Relaxed crystal structures

Al4SiO8 (P21), relaxed in r2SCAN:
{"group": "P2_1", "cell": {"a": 8.138, "b": 7.651, "c": 14.433, "beta": 110.68}, "sites": [["Al", "2a", 0.7454, 0.0058, 0.8509], ["Al", "2a", 0.7458, 0, 0.0473], ["Al", "2a", 0.7531, -0.0027, 0.252], ["Al", "2a", 0.7527, -0.0059, 0.4549], ["Al", "2a", 0.7487, -0.0023, 0.6459], ["Si", "2a", 0.8972, 0.3506, 0.9742], ["Al", "2a", 0.9007, 0.3444, 0.1775], ["Al", "2a", 0.8983, 0.3196, 0.3799], ["Si", "2a", 0.9005, 0.3385, 0.5853], ["Si", "2a", 0.6004, 0.656, 0.9138], ["Al", "2a", 0.5989, 0.6748, 0.1192], ["Al", "2a", 0.6018, 0.6592, 0.3234], ["Al", "2a", 0.6048, 0.6534, 0.5275], ["Al", "2a", 0.014, 0.2021, 0.8044], ["Al", "2a", 0.485, 0.7939, 0.6956], ["O", "2a", 0.7527, 0.5067, 0.9402], ["O", "2a", 0.7544, 0.4846, 0.5591], ["O", "2a", 0.7949, 0.5508, 0.1564], ["O", "2a", 0.7007, 0.447, 0.337], ["O", "2a", 0.1279, 0.4062, 0.8309], ["O", "2a", 0.0981, 0.4243, 0.0193], ["O", "2a", 0.1023, 0.4522, 0.2154], ["O", "2a", 0.1012, 0.4192, 0.4174], ["O", "2a", 0.0988, 0.4203, 0.6213], ["O", "2a", 0.3689, 0.5943, 0.6721], ["O", "2a", 0.4045, 0.5737, 0.8821], ["O", "2a", 0.3923, 0.5776, 0.0778], ["O", "2a", 0.3926, 0.5641, 0.277], ["O", "2a", 0.3877, 0.5796, 0.4775], ["O", "2a", 0.8803, 0.2229, 0.8812], ["O", "2a", 0.8622, 0.2364, 0.0633], ["O", "2a", 0.8765, 0.2105, 0.2671], ["O", "2a", 0.8858, 0.2176, 0.4877], ["O", "2a", 0.8897, 0.2139, 0.676], ["O", "2a", 0.6175, 0.783, 0.8271], ["O", "2a", 0.6216, 0.7752, 0.0122], ["O", "2a", 0.6229, 0.7875, 0.2283], ["O", "2a", 0.6418, 0.7746, 0.4313], ["O", "2a", 0.6271, 0.7871, 0.6295]]}
